Relaxed structures from a DFT study of Al on Ga's site next to interstitial F in InGaZnO4 (P2/m); Ga and Zn ordered in rows

They can include metastable forms, forms that only their symmetry keeps from distorting, and reference structures, such as a clean host or a free molecule. Many lattices were held, and may come from another functional. Learned potentials proposed many of the starting structures, and made any amorphous part.

A supercell with the defect (1 Al, 1 F, 23 Ga, 24 In, 96 O and 24 Zn atoms, charge +2, net moment 3 μB), relaxed in HSE06:
169
Lattice="-6.6269 -7.6318 8.5523 -6.6422 7.5823 -8.6074 -3.3892 -9.5682 -8.6349" pbc="T T T"
O -9.564 -1.952 -14.991
O -6.698 -5.767 -12.779
O -11.661 -2.929 -12.762
O -9.987 -5.771 -12.673
O -8.319 -2.958 -12.75
O -8.329 2.841 -12.67
In -11.676 -4.842 -11.706
In -10.017 -1.97 -11.717
In -8.352 0.898 -11.737
In -8.355 -4.845 -11.609
In -6.684 -1.95 -11.616
O -11.713 -6.756 -10.691
O -8.403 -1.003 -10.712
O -10.024 -3.862 -10.573
O -6.701 -3.882 -10.621
O -8.348 -6.758 -10.533
Zn -11.696 -6.734 -8.707
Zn -5.044 -6.723 -8.725
Zn -8.354 -0.985 -8.717
Ga -13.343 -9.618 -8.64
Ga -15.021 -6.775 -8.588
Ga -8.389 -6.73 -8.603
Ga -10.026 -3.868 -8.622
Zn -6.704 -3.838 -8.64
Ga -5.044 -0.973 -8.582
Ga -6.688 1.856 -8.615
Ga -8.322 4.69 -8.579
O -13.404 -7.745 -8.404
O -8.412 -4.847 -8.418
O -10.054 -1.988 -8.439
O -6.712 3.736 -8.376
O -9.987 -7.666 -8.305
O -6.741 -7.698 -8.332
O -11.611 -4.808 -8.318
O -4.964 -4.803 -8.301
O -6.647 -1.891 -8.315
O -8.281 0.939 -8.3
O -7.066 -9.8 -6.655
O -13.279 -9.656 -6.489
O -15.09 -6.789 -6.486
O -8.435 -6.738 -6.469
O -10.042 -3.882 -6.468
O -3.374 -3.751 -6.452
O -11.686 -1.044 -6.471
O -9.974 -9.601 -6.418
O -11.626 -6.7 -6.359
O -4.797 -6.294 -6.448
O -13.256 -3.846 -6.38
O -6.63 -3.741 -6.359
O -5.059 -0.997 -6.436
O -6.711 1.846 -6.419
O -8.37 4.659 -6.426
O -8.286 -0.938 -6.328
O -9.925 1.881 -6.324
O -4.881 4.711 -6.307
F -4.979 -8.562 -6.2
Ga -10.031 -7.684 -6.166
Al -3.393 -7.639 -6.225
Ga -11.639 -4.814 -6.172
Ga -14.745 -10.677 -6.071
Zn -5.201 -10.576 -6.12
Zn -6.829 -7.776 -6.129
Zn -13.355 -7.696 -6.109
Zn -8.34 -4.793 -6.071
Zn -9.984 -1.951 -6.067
Ga -6.681 -1.867 -6.119
Ga -8.307 0.934 -6.122
Zn -11.641 -10.593 -6.041
Ga -4.989 -4.517 -6
Zn -3.327 -1.839 -6.023
Zn -5.006 0.944 -6.048
Zn -6.639 3.77 -6.022
Ga -8.515 -10.645 -5.941
O -3.384 -7.646 -4.343
O -6.739 -13.375 -4.205
O -10.005 -7.717 -4.237
O -6.666 -7.66 -4.166
O -11.65 -4.812 -4.231
O -13.284 -1.973 -4.222
O -6.657 -1.93 -4.18
O -8.307 0.917 -4.173
O -9.979 -13.369 -4.08
O -8.38 -10.559 -4.114
O -11.629 -10.531 -4.066
O -13.301 -7.689 -4.128
O -8.29 -4.784 -4.099
O -5.016 -4.732 -4.14
O -9.951 -1.937 -4.082
O -11.595 0.913 -4.074
O -4.971 0.942 -4.052
O -3.326 -1.91 -4.041
In -11.665 -12.448 -3.086
In -6.668 -9.561 -3.059
In -11.66 -6.718 -3.135
In -8.336 -6.712 -3.137
In -5.018 -6.709 -3.117
In -13.294 -3.87 -3.099
In -9.985 -3.86 -3.104
In -11.618 -1.01 -3.09
In -8.315 -0.989 -3.063
In -4.997 -0.972 -3.07
In -9.961 1.858 -3.059
In -6.644 1.874 -3.052
In -3.316 1.891 -3.09
In -8.355 -12.465 -2.984
In -10.02 -9.567 -3
In -6.681 -3.833 -3.022
In -3.33 -3.815 -3
O -11.692 -14.385 -2.115
O -6.685 -11.48 -2.078
O -8.335 -8.608 -2.101
O -10.006 -5.786 -2.126
O -3.38 -5.776 -2.1
O -11.653 -2.918 -2.079
O -11.67 -8.596 -1.975
O -5.008 -8.601 -1.999
O -13.312 -5.772 -2.005
O -6.661 -5.778 -1.99
O -8.328 -2.902 -1.963
O -5.02 -2.868 -2.025
O -6.656 -0.046 -2.041
O -8.38 -14.376 -1.923
O -10.011 -11.49 -1.931
O -1.673 -2.845 -1.905
O -9.966 -0.043 -1.939
O -3.279 0.007 -1.944
Zn -6.672 -11.469 -0.083
Zn -8.32 -8.603 -0.111
Zn -9.979 -5.77 -0.147
Zn -3.341 -5.76 -0.106
Zn -11.62 -2.929 -0.1
Zn -6.711 -0.005 -0.068
Ga -3.255 0.018 -0.059
Ga -9.984 -11.457 0.004
Ga -5.02 -8.61 -0.026
Ga -6.673 -5.782 -0.045
Zn -5 -2.973 -0.049
Ga -8.328 -2.926 -0.026
O -10.052 -9.569 0.118
O -4.901 -0.938 0.097
O -8.397 -12.467 0.178
O -11.699 -6.726 0.167
O -5.058 -6.734 0.161
O -6.726 -3.905 0.152
O -8.363 -1.052 0.16
O -6.619 -9.526 0.26
O -8.277 -6.673 0.283
O -9.916 -3.846 0.285
O -3.28 -3.821 0.307
O -11.577 -0.962 0.297
O -1.69 -0.984 0.305
O -10.003 -15.309 0.366
O -6.675 -5.786 2.141
O -8.232 -8.567 2.242
O -8.327 -2.94 2.155
O -4.971 -2.87 2.218
O -9.893 -5.745 2.271
Ga -6.633 -9.554 2.442
Ga -8.274 -6.695 2.428
Zn -8.336 -12.423 2.509
Zn -4.981 -6.704 2.544
Ga -9.907 -3.889 2.457
Ga -3.33 -3.839 2.493
Zn -6.658 -3.889 2.575
O -8.283 -6.692 4.375
In -8.286 -8.599 5.463
In -6.628 -5.739 5.503
O -6.662 -7.654 6.51
Zn -6.62 -7.651 8.446
